Relaxed structures from a DFT study of these cases:
- an O vacancy near the interface of amorphous Al2O3 on amorphous InGa3Zn2O8
- an O vacancy with added N near the interface of amorphous Al2O3 on amorphous InGa3Zn2O8

They can include metastable forms and reference structures, such as a clean host or a free molecule. Learned potentials proposed many of the starting structures, and made any amorphous part.

A periodic cell (Al52Ga30In10NO157Zn20, charge +3), relaxed in HSE06:
270
Lattice="11 0 0 0 11 0 0 0 25.3497" pbc="T T T"
Ga 8.303 3.97 0.23
O 7.867 9.428 0.204
O 0.267 9.945 0.286
In 2.511 3.926 0.397
O 5.503 7.196 0.407
Zn 7.507 0.357 0.688
Zn 3.593 0.722 0.695
Ga 5.523 5.289 0.909
Ga 3.43 7.362 0.949
Ga 9.576 9.141 0.923
O 3.668 5.492 1.105
O 8.896 5.545 1.088
O 5.864 3.284 1.194
In 10.952 6.236 1.24
O 1.516 7.756 1.16
O 8.962 2.924 1.619
O 3.003 2.361 1.665
Zn 10.904 2.925 1.696
O 3.282 10.151 1.735
O 0.349 1.046 1.763
Zn 1.442 9.722 1.885
O 8.975 10.598 2.129
O 6.27 0.431 2.196
O 0.709 4.536 2.348
O 9.854 7.839 2.308
Ga 6.057 2.174 2.613
O 5.986 5.619 2.724
Zn 8.264 6.472 2.72
O 3.959 7.847 2.702
O 7.206 8.087 2.94
Ga 10.278 0.431 3.136
Zn 8.657 3.762 3.28
Ga 5.616 7.369 3.348
Ga 2.836 2.089 3.445
Ga 3.874 9.954 3.434
In 7.287 10.068 3.434
O 0.366 9.885 3.575
O 4.656 2.633 3.836
Zn 4.774 4.663 3.854
O 0.935 6.79 3.869
Ga 10.694 8.134 3.932
O 7.266 2.526 3.962
O 2.911 0.431 4.128
Ga 1.254 4.888 4.064
Zn 2.787 7.201 4.215
O 10.001 1.883 4.287
O 8.662 5.336 4.294
O 5.435 9.792 4.372
O 1.765 3.022 4.564
O 3.107 5.287 4.657
O 8.593 10.74 4.931
O 2.969 8.963 4.96
Zn 1.621 10.396 5.051
Ga 8.306 1.588 5.207
O 5.187 7.272 5.151
Ga 5.484 2.542 5.536
O 5.884 4.347 5.588
O 9.995 8.073 5.593
Zn 10.695 2.975 5.829
O 0.512 4.76 5.801
Ga 4.604 8.889 5.931
O 6.646 1.258 6.147
In 7.782 5.06 6.189
Zn 4.776 5.909 6.386
O 8.756 2.93 6.504
In 2.441 3.922 6.475
Zn 10.719 6.399 6.521
In 9.059 9.608 6.645
O 4.045 2.5 6.719
O 0.647 10.373 6.657
O 4.505 10.473 6.964
O 7.045 9.219 7.185
Ga 6.274 10.866 7.321
O 0.943 2.561 7.434
O 1.296 7.115 7.421
O 9.158 5.84 7.474
O 6.29 6.048 7.64
Zn 1.534 0.71 7.66
O 3.617 5.125 7.744
O 4.194 8.062 7.728
Ga 0.892 8.83 7.697
O 8.822 0.277 8.055
Ga 4.415 1.933 8.418
In 7.979 2.202 8.436
O 10.134 8.904 8.352
Zn 2.819 6.756 8.62
Ga 3.84 9.798 8.629
O 6.074 1.15 8.705
In 6.14 7.871 8.707
O 3.1 0.758 8.845
Ga 5.389 4.846 8.883
O 2.05 9.455 8.942
O 7.059 3.977 8.976
Zn 8.767 5.025 9.125
Ga 0.292 2.722 9.176
O 0.216 0.882 9.632
O 9.592 3.226 9.577
O 4.419 3.304 9.64
Ga 9.511 7.932 9.719
O 5.399 9.681 9.658
Ga 9.567 10.973 9.754
O 7.756 7.543 9.933
O 1.463 3.892 9.978
O 4.912 6.311 9.965
Zn 1.865 0.043 10.29
O 9.96 6.272 10.414
Zn 6.257 0.232 10.55
O 8.195 1.002 10.557
O 2.071 6.857 10.589
Ga 3.015 3.27 10.809
O 9.859 9.447 10.886
In 0.664 5.408 11.21
O 2.855 9.838 11.374
O 2.394 1.68 11.542
Zn 8.088 6.389 11.458
In 9.023 2.641 11.704
Ga 4.39 6.254 11.693
Ga 2.191 8.249 11.787
O 7.938 4.498 11.964
O 3.441 4.641 11.997
O 5.277 0.985 12.079
O 10.672 3.746 12.297
Zn 3.69 0.069 12.556
O 6.099 6.484 12.573
Ga 9.916 8.946 12.661
O 10.382 1.103 12.772
O 3.599 7.513 12.843
Ga 1.178 1.351 12.927
O 8.481 7.771 12.869
O 0.65 8.194 12.935
Al 6.824 4.936 13.193
O 0.983 5.576 13.342
O 7.932 1.84 13.407
Ga 6.113 1.902 13.392
O 5.656 3.678 13.55
Ga 6.815 8.184 13.563
O 2.075 10.975 13.721
Al 0.45 4.005 13.815
Zn 3.723 4.041 13.767
O 6.539 9.969 13.788
O 1.735 2.8 13.993
Ga 9.125 0.663 14.192
O 9.705 9.89 14.229
Al 0.843 7.009 14.281
Al 3.881 7.577 14.615
O 7.486 5.649 14.69
O 4.395 5.781 14.897
O 5.475 1.415 15.139
O 5.851 7.672 15.11
O 10.371 7.171 15.214
O 3.51 9.242 15.155
O 2.256 6.839 15.279
Al 6.361 10.816 15.316
Al 2.16 10.445 15.397
O 0.208 3.842 15.59
N 9.969 1.735 15.659
O 3.305 3.688 15.737
Al 5.974 5.901 15.702
Al 8.762 6.484 15.707
Al 10.049 8.93 15.708
O 7.979 0.256 15.901
Al 1.756 2.724 15.899
O 2.334 1.085 16.122
Al 3.119 5.517 16.105
O 8.41 8.238 16.061
O 0.693 9.562 16.074
Al 4.852 2.738 16.263
O 10.765 1.129 16.355
O 5.818 4.229 16.526
Al 9.702 3.462 16.586
O 5.765 9.756 16.577
O 8.947 5.042 16.703
Al 6.799 8.314 16.821
Al 4.149 9.182 16.855
O 7.995 2.743 17.017
O 4.153 7.457 17.146
O 6.893 6.45 17.15
Al 7.357 4.345 17.403
Al 7.937 1.053 17.529
O 2.866 10.151 17.45
O 4.372 1.973 17.735
O 1.585 2.76 17.78
O 2.725 5.36 17.769
Al 1.13 9.559 17.873
Al 2.771 0.982 17.976
O 10.176 3.347 18.283
O 1.531 7.891 18.301
O 6.544 0.496 18.401
Al 3.02 7.017 18.418
O 10.383 9.065 18.355
O 9.434 0.74 18.453
O 7.066 8.539 18.542
O 1.039 0.268 18.568
Al 10.975 1.788 18.59
Al 1.464 4.388 18.572
O 0.209 5.602 18.569
Al 7.393 6.812 18.974
Al 10.875 7.357 19.021
O 7.64 4.745 19.084
Al 9.575 4.96 19.104
O 9.139 6.756 19.064
Al 5.222 1.441 19.285
Al 9.562 10.239 19.421
O 4.744 9.225 19.594
Al 6.447 9.919 19.631
O 3.488 0.783 19.672
O 3.58 6.769 20.022
O 6.079 6.388 20.075
O 0.616 1.95 20.248
O 6.07 2.846 20.154
O 2.025 4.303 20.257
O 8.096 10.211 20.297
Al 1.102 0.184 20.496
O 2.076 9.69 20.513
Al 6.232 4.639 20.553
O 5.793 0.397 20.705
O 0.32 7.369 20.731
O 9.934 4.668 20.788
Al 5.049 7.737 20.805
Al 3.803 10.256 20.759
O 10.539 10.423 20.83
Al 3.089 5.501 21.099
Al 1.399 3.02 21.352
O 6.429 8.757 21.367
Al 6.718 1.743 21.504
O 4.511 4.522 21.462
Al 1.782 8.178 21.587
Al 0.196 5.791 21.701
O 3.667 8.508 21.871
Al 7.762 9.681 21.946
O 8.357 2.398 21.967
O 7.273 4.901 22.026
O 1.949 6.33 22.135
Al 8.925 4.223 22.195
O 1.129 0.451 22.274
O 2.785 2.438 22.293
O 0.584 4.036 22.488
O 3.988 10.979 22.509
Al 10.723 10.259 22.632
Al 4.26 3.288 22.681
O 9.219 9.101 22.748
O 5.146 6.698 22.843
O 7.252 0.196 22.864
O 5.722 2.342 22.869
O 9.864 6.019 22.858
O 0.894 8.892 23.049
Al 2.575 0.83 23.089
Al 6.594 5.883 23.35
Al 8.599 1.522 23.511
Al 4.29 8.099 23.465
Al 5.485 10.98 23.494
Al 9.329 7.507 23.565
O 10.061 0.564 23.894
O 9.314 3.699 23.952
O 7.621 7.203 23.953
O 5.528 9.274 24.039
Al 0.066 4.006 24.133
O 4.137 3.52 24.416
O 2.966 8.081 24.606
O 2.147 0.582 24.73
O 6.63 4.69 24.736
Al 5.775 2.637 24.796
Al 1.119 8.441 24.787
O 7.58 1.995 24.891
O 5.192 0.914 24.959
O 0.95 5.205 25.036
O 10.336 7.755 24.995
Al 6.66 8.293 25.002
O 0.589 2.645 25.111
Al 0.45 0.803 25.265

A periodic cell (Al52Ga30In10NO157Zn20, charge +3, net moment 2 μB), relaxed in HSE06:
270
Lattice="11 0 0 0 11 0 0 0 25.3497" pbc="T T T"
Ga 8.347 3.973 0.245
O 7.883 9.421 0.211
O 0.287 9.95 0.288
In 2.535 3.937 0.413
O 5.566 7.216 0.545
Zn 7.544 0.354 0.712
Zn 3.604 0.723 0.703
Ga 5.545 5.281 0.938
Ga 9.595 9.137 0.924
Ga 3.467 7.377 0.958
O 3.692 5.504 1.116
O 8.946 5.536 1.119
O 5.844 3.253 1.206
In 10.989 6.242 1.247
O 1.542 7.762 1.165
O 8.977 2.906 1.624
O 3.004 2.356 1.673
Zn 10.923 2.926 1.69
O 3.3 10.144 1.735
O 0.363 1.046 1.764
Zn 1.458 9.726 1.89
O 8.986 10.592 2.138
O 6.279 0.41 2.197
O 0.746 4.527 2.344
O 9.875 7.84 2.311
Ga 6.051 2.152 2.624
Zn 8.302 6.462 2.743
O 3.97 7.85 2.727
O 6.001 5.582 2.759
O 7.239 8.061 3.013
Ga 10.291 0.431 3.135
Zn 8.663 3.735 3.289
Ga 5.631 7.341 3.344
Ga 3.884 9.933 3.438
In 7.291 10.053 3.444
Ga 2.833 2.075 3.451
O 0.375 9.884 3.579
O 4.654 2.611 3.852
Zn 4.774 4.641 3.874
O 0.943 6.78 3.868
Ga 10.709 8.133 3.936
O 7.266 2.505 3.968
O 2.913 0.414 4.124
Ga 1.26 4.877 4.068
Zn 2.798 7.188 4.228
O 9.998 1.872 4.293
O 8.68 5.307 4.31
O 5.439 9.798 4.391
O 1.762 3.006 4.573
O 3.107 5.271 4.673
O 8.586 10.728 4.948
O 2.971 8.951 4.974
Zn 1.629 10.385 5.058
Ga 8.303 1.573 5.217
O 5.183 7.257 5.153
Ga 5.471 2.52 5.554
O 5.879 4.323 5.61
O 10.008 8.065 5.597
Zn 10.691 2.967 5.829
O 0.51 4.75 5.803
Ga 4.611 8.877 5.935
O 6.643 1.25 6.17
In 7.778 5.04 6.192
Zn 4.776 5.901 6.397
O 8.754 2.915 6.515
In 2.436 3.914 6.482
Zn 10.712 6.384 6.524
In 9.043 9.585 6.649
O 4.027 2.478 6.731
O 0.653 10.364 6.662
O 4.497 10.457 6.977
O 7.029 9.198 7.191
Ga 6.266 10.85 7.332
O 0.932 2.553 7.442
O 1.288 7.095 7.433
O 9.15 5.829 7.48
Zn 1.537 0.709 7.647
O 6.285 6.029 7.654
O 4.189 8.043 7.734
Ga 0.888 8.815 7.692
O 3.615 5.11 7.755
O 8.795 0.254 8.064
O 10.13 8.884 8.346
Ga 4.395 1.914 8.431
In 7.956 2.183 8.438
Zn 2.815 6.745 8.625
Ga 3.83 9.776 8.636
O 6.052 1.131 8.716
In 6.13 7.851 8.718
O 3.079 0.739 8.855
Ga 5.372 4.828 8.895
O 7.04 3.955 8.992
O 2.042 9.421 8.952
Zn 8.745 5.011 9.124
Ga 0.269 2.705 9.179
O 0.187 0.868 9.642
O 9.57 3.214 9.582
O 4.394 3.284 9.655
Ga 9.507 7.915 9.711
O 5.385 9.658 9.672
Ga 9.536 10.964 9.768
O 7.753 7.521 9.932
O 1.436 3.874 9.989
O 4.908 6.294 9.981
Zn 1.83 0.013 10.279
O 9.963 6.262 10.42
Zn 6.228 0.217 10.558
O 8.159 0.994 10.557
O 2.104 6.83 10.618
Ga 2.986 3.244 10.816
O 9.83 9.431 10.884
In 0.659 5.392 11.221
O 2.837 9.832 11.375
Zn 8.091 6.379 11.458
O 2.341 1.664 11.556
In 8.99 2.64 11.698
Ga 4.338 6.256 11.695
Ga 2.185 8.244 11.799
O 7.912 4.502 11.966
O 3.408 4.623 12
O 5.229 0.987 12.071
O 10.628 3.742 12.325
Zn 3.625 0.1 12.549
O 6.064 6.49 12.586
O 10.294 1.047 12.736
Ga 9.891 8.929 12.658
Ga 1.086 1.323 12.914
O 3.574 7.509 12.879
O 8.461 7.748 12.883
O 0.625 8.179 12.915
Al 6.805 4.948 13.197
O 0.978 5.559 13.345
O 7.879 1.837 13.379
Ga 6.066 1.909 13.375
O 5.638 3.688 13.546
Ga 6.776 8.163 13.549
O 2.012 10.962 13.712
Al 0.404 4.006 13.846
Zn 3.722 4.052 13.76
O 6.539 9.956 13.78
O 1.612 2.737 14.013
Ga 9.011 0.612 14.148
O 9.679 9.877 14.224
Al 0.823 7.006 14.261
O 7.467 5.645 14.705
Al 3.856 7.578 14.665
O 4.353 5.772 14.924
O 5.461 1.412 15.121
O 5.834 7.664 15.122
O 10.363 7.206 15.202
O 3.502 9.257 15.175
O 2.218 6.85 15.282
Al 6.328 10.812 15.3
Al 2.176 10.469 15.388
N 10.032 1.813 15.474
O 0.241 3.983 15.641
O 3.26 3.649 15.684
Al 5.936 5.887 15.72
Al 8.757 6.514 15.672
Al 10.036 8.953 15.722
O 7.963 0.272 15.841
Al 1.709 2.616 15.874
O 0.045 1.371 16.021
Al 3.008 5.446 16.04
O 2.542 1.075 16.102
O 8.391 8.244 16.066
O 0.665 9.652 16.074
Al 4.814 2.727 16.236
O 5.83 4.196 16.508
Al 9.771 3.585 16.62
O 5.755 9.771 16.58
O 8.961 5.129 16.738
Al 6.766 8.304 16.804
Al 4.139 9.206 16.889
O 8.116 2.809 16.983
O 4.133 7.482 17.136
O 6.846 6.441 17.172
Al 7.367 4.381 17.387
Al 7.997 1.103 17.452
O 2.855 10.153 17.495
O 4.405 2.018 17.749
O 2.634 5.341 17.708
O 1.592 2.702 17.766
Al 1.119 9.594 17.86
Al 2.809 1.003 17.971
O 10.291 3.416 18.303
Al 2.95 6.995 18.338
O 1.492 7.922 18.279
O 10.357 9.1 18.325
O 6.61 0.564 18.365
O 9.492 0.788 18.384
Al 1.36 4.37 18.534
O 7.042 8.553 18.523
O 1.045 0.283 18.579
Al 0.014 1.809 18.632
O 0.176 5.668 18.585
Al 7.376 6.836 18.978
Al 10.853 7.409 19.036
O 7.652 4.763 19.079
Al 9.555 5.031 19.141
O 9.113 6.815 19.133
Al 5.262 1.498 19.264
Al 9.581 10.293 19.398
O 4.752 9.298 19.533
Al 6.474 9.974 19.574
O 3.506 0.839 19.668
O 3.568 6.779 19.927
O 6.064 6.406 20.08
O 6.098 2.871 20.166
O 2.005 4.308 20.207
O 0.63 1.955 20.28
O 8.111 10.241 20.27
Al 1.131 0.189 20.51
O 2.139 9.719 20.545
Al 6.227 4.662 20.577
Al 5.022 7.813 20.646
O 5.795 0.417 20.666
O 0.33 7.41 20.736
Al 3.855 10.344 20.729
O 9.938 4.676 20.8
O 10.56 10.432 20.814
Al 3.084 5.514 21.021
O 6.42 8.758 21.32
Al 1.43 3.043 21.352
O 4.5 4.547 21.429
Al 6.715 1.756 21.519
Al 1.817 8.186 21.582
Al 0.209 5.812 21.698
O 3.727 8.421 21.846
Al 7.76 9.67 21.911
O 8.368 2.389 21.979
O 7.285 4.907 22.041
O 1.969 6.332 22.09
Al 8.935 4.216 22.206
O 1.148 0.45 22.285
O 2.814 2.448 22.289
O 0.61 4.053 22.486
O 4.013 10.966 22.5
Al 10.738 10.255 22.626
Al 4.271 3.34 22.692
O 9.22 9.102 22.724
O 7.233 0.185 22.839
O 5.739 2.398 22.87
O 9.89 6.035 22.861
O 0.917 8.892 23.046
Al 2.602 0.837 23.088
O 5.123 6.555 23.11
Al 6.64 5.846 23.414
Al 8.598 1.488 23.509
Al 4.31 8.032 23.458
Al 5.491 10.923 23.515
Al 9.348 7.518 23.567
O 10.068 0.547 23.887
O 9.335 3.719 23.959
O 7.654 7.19 23.981
O 5.546 9.224 24.035
Al 0.091 4.013 24.131
O 4.151 3.524 24.432
O 2.99 8.093 24.611
O 2.168 0.587 24.728
Al 5.787 2.624 24.801
O 6.687 4.665 24.796
Al 1.146 8.448 24.791
O 5.191 0.902 24.941
O 7.594 1.966 24.892
O 0.977 5.207 25.039
O 10.36 7.765 24.995
Al 6.677 8.27 25.026
O 0.595 2.643 25.106
Al 0.468 0.803 25.261

A periodic cell (Al52Ga30In10O158Zn20), relaxed in r2SCAN:
270
Lattice="11 0 0 0 11 0 0 0 25.3497" pbc="T T T"
Ga 8.363 3.922 0.248
O 7.861 9.383 0.243
O 0.283 9.918 0.293
In 2.521 3.913 0.423
Zn 7.538 0.335 0.719
Zn 3.603 0.692 0.678
O 5.621 7.202 0.765
Ga 9.585 9.108 0.934
Ga 5.543 5.243 0.973
Ga 3.427 7.347 1.015
O 5.786 3.207 1.216
O 3.684 5.477 1.167
O 8.94 5.479 1.186
O 1.51 7.738 1.211
In 10.977 6.202 1.252
O 8.979 2.841 1.631
O 2.99 2.307 1.672
Zn 10.926 2.884 1.696
O 3.294 10.11 1.717
O 0.358 1.003 1.77
Zn 1.442 9.727 1.904
O 8.975 10.572 2.141
O 6.263 0.376 2.2
O 0.775 4.481 2.334
O 9.86 7.815 2.332
Ga 6.035 2.122 2.636
O 6.001 5.514 2.817
Zn 8.305 6.425 2.793
O 3.919 7.83 2.788
O 7.256 8.009 3.137
Ga 10.276 0.403 3.162
Zn 8.694 3.709 3.287
Ga 5.614 7.297 3.323
Ga 3.852 9.874 3.438
Ga 2.819 2.043 3.453
In 7.28 10.028 3.473
O 0.375 9.858 3.595
O 4.638 2.574 3.876
Zn 4.759 4.606 3.926
O 0.942 6.735 3.883
O 7.272 2.497 3.955
Ga 10.714 8.1 3.953
O 2.885 0.371 4.111
Ga 1.253 4.829 4.084
O 9.998 1.884 4.286
O 8.715 5.261 4.338
Zn 2.785 7.155 4.339
O 5.411 9.779 4.396
O 1.747 2.964 4.583
O 3.091 5.228 4.707
O 8.648 10.716 4.923
O 2.936 8.939 5.035
Zn 1.611 10.402 5.103
Ga 8.295 1.556 5.215
O 5.135 7.233 5.158
Ga 5.461 2.481 5.583
O 10.027 8.028 5.623
O 5.878 4.289 5.653
O 0.499 4.714 5.826
Zn 10.696 2.918 5.862
Ga 4.606 8.868 5.967
O 6.63 1.171 6.106
In 7.792 5 6.235
Zn 4.779 5.895 6.43
O 8.744 2.884 6.522
In 2.423 3.893 6.542
Zn 10.723 6.353 6.563
In 9.1 9.598 6.674
O 0.559 10.341 6.651
O 4.022 2.463 6.757
O 4.506 10.457 6.986
O 7.057 9.191 7.171
O 0.935 2.493 7.442
O 1.354 7.058 7.399
Ga 6.279 10.837 7.371
O 9.174 5.789 7.506
O 6.298 6.049 7.668
Ga 0.888 8.764 7.665
Zn 1.484 0.618 7.753
O 3.633 5.113 7.782
O 4.194 8.047 7.789
O 8.848 0.251 8.071
O 10.157 8.83 8.373
Ga 4.414 1.939 8.473
In 8.013 2.209 8.5
O 6.091 1.18 8.693
Zn 2.826 6.721 8.714
Ga 3.837 9.797 8.668
In 6.17 7.868 8.75
O 3.117 0.748 8.889
Ga 5.411 4.852 8.936
O 2.01 9.524 8.863
O 7.088 4.005 9.033
Ga 0.33 2.751 9.212
Zn 8.784 5.07 9.219
O 9.62 3.248 9.57
O 5.459 9.721 9.623
O 0.241 0.89 9.657
O 4.465 3.316 9.693
O 1.551 3.979 9.828
Ga 9.558 7.972 9.828
Ga 9.575 10.996 9.799
O 4.877 6.313 10.01
O 7.788 7.563 9.984
Zn 1.869 0.025 10.342
O 9.992 6.27 10.424
O 8.183 1.053 10.507
Zn 6.289 0.25 10.568
O 2.008 6.893 10.619
Ga 3.007 3.323 10.807
O 9.878 9.51 10.943
In 0.681 5.358 11.273
O 2.945 9.768 11.282
O 2.397 1.721 11.485
Zn 8.21 6.475 11.569
In 9.078 2.64 11.772
Ga 4.42 6.263 11.775
Ga 2.168 8.257 11.876
O 5.218 1.02 11.993
O 8.117 4.565 12.018
O 3.343 4.681 12.05
O 10.981 3.482 12.102
Zn 3.645 0.108 12.496
O 6.154 6.474 12.574
O 10.299 0.983 12.726
Ga 1.055 1.491 12.785
Ga 9.892 9.218 12.815
O 3.575 7.485 12.902
O 8.514 7.9 12.915
O 0.607 8.28 12.986
Al 6.938 4.943 13.221
O 7.877 1.707 13.274
Ga 6.099 1.916 13.306
O 5.704 3.717 13.407
O 0.389 5.586 13.377
O 1.964 10.996 13.489
Ga 6.806 8.178 13.615
O 6.495 9.957 13.729
Zn 3.8 4.038 13.785
Al 0.144 3.912 13.931
O 1.446 2.694 14.079
Al 0.617 7.032 14.3
Ga 9.286 1.095 14.412
O 9.71 10.089 14.413
O 9.676 3.175 14.633
O 7.449 5.679 14.744
Al 3.74 7.491 14.743
O 5.521 1.421 15.043
O 4.197 5.698 15.003
O 5.737 7.62 15.086
O 3.38 9.262 15.087
Al 2.047 10.481 15.146
O 2.089 6.804 15.19
Al 6.476 10.874 15.218
O 10.29 7.309 15.388
O 3.322 3.444 15.583
Al 5.833 5.826 15.719
O 8.064 0.433 15.838
O 0.855 4.297 15.806
Al 8.697 6.537 15.806
Al 1.57 2.483 15.915
Al 2.515 5.16 15.884
Al 9.969 9.061 15.909
O 8.245 8.314 16.025
O 0.717 9.669 16.033
O 2.454 0.936 16.057
Al 4.845 2.698 16.177
O 10.853 1.823 16.415
Al 9.898 3.409 16.444
O 5.897 4.136 16.46
O 5.766 9.855 16.463
Al 6.61 8.286 16.741
Al 4.119 9.346 16.71
O 9.059 5.081 16.772
O 8.202 2.786 17.067
O 6.85 6.425 17.119
O 4.19 7.638 17.07
Al 7.445 4.338 17.333
Al 8.069 1.119 17.488
O 2.661 5.335 17.618
O 4.487 1.934 17.674
O 3.004 10.172 17.671
O 1.806 2.631 17.827
Al 1.233 9.63 17.764
Al 2.841 1.022 17.942
O 10.307 9.118 18.125
Al 2.987 6.989 18.188
O 1.526 7.965 18.225
O 6.645 0.554 18.348
Al 0.049 1.768 18.343
O 10.466 3.515 18.258
Al 1.321 4.327 18.417
O 9.453 0.754 18.506
O 6.94 8.552 18.46
O 1.051 0.216 18.567
O 0.255 5.746 18.607
Al 7.367 6.836 18.904
Al 10.878 7.449 18.934
O 7.631 4.803 19.037
Al 9.607 5.05 18.966
O 9.117 6.86 18.983
Al 5.288 1.543 19.232
Al 6.495 10.058 19.425
Al 9.558 10.219 19.376
O 3.563 0.928 19.681
O 4.853 9.353 19.716
O 3.571 6.8 19.821
O 6.094 2.931 20.134
O 1.984 4.273 20.131
O 6.08 6.451 20.07
O 0.582 1.913 20.173
O 8.072 10.009 20.267
Al 1.069 0.187 20.456
Al 6.261 4.716 20.526
O 2.192 9.766 20.608
O 5.884 0.481 20.659
O 9.867 4.755 20.698
O 0.285 7.517 20.672
Al 5.023 7.825 20.68
Al 3.868 10.461 20.7
O 10.548 10.33 20.792
Al 3.039 5.51 20.877
Al 1.371 3.011 21.245
O 4.485 4.621 21.411
Al 6.692 1.854 21.497
Al 0.137 5.859 21.543
Al 1.819 8.176 21.55
O 6.359 8.539 21.689
O 3.684 8.218 21.908
Al 7.707 9.554 21.94
O 8.363 2.358 22.009
O 7.291 4.898 22.04
O 1.885 6.274 21.967
Al 8.985 4.229 22.174
O 1.098 0.454 22.265
O 2.778 2.466 22.257
O 0.467 3.957 22.403
O 4.017 10.946 22.497
Al 10.732 10.204 22.602
Al 4.226 3.397 22.668
O 9.89 6.056 22.795
O 9.21 9.067 22.754
O 7.217 0.086 22.903
O 5.724 2.471 22.857
Al 2.575 0.842 23.045
O 0.922 8.862 23.054
Al 8.533 1.353 23.489
Al 6.661 5.782 23.455
O 5.086 6.407 23.465
Al 4.296 7.93 23.508
Al 5.475 10.819 23.546
Al 9.334 7.485 23.578
O 10.046 0.494 23.897
O 9.325 3.808 23.978
Al 0.091 3.987 24.086
O 7.665 7.119 24.073
O 5.454 9.162 24.185
O 4.112 3.501 24.43
O 2.159 0.57 24.701
O 2.961 8.028 24.657
Al 5.771 2.62 24.78
O 6.695 4.592 24.839
Al 1.137 8.409 24.798
O 5.186 0.886 24.919
O 7.594 1.934 24.888
O 0.977 5.189 25.007
O 10.352 7.719 25.012
O 0.568 2.619 25.101
Al 6.652 8.204 25.09
Al 0.452 0.773 25.242
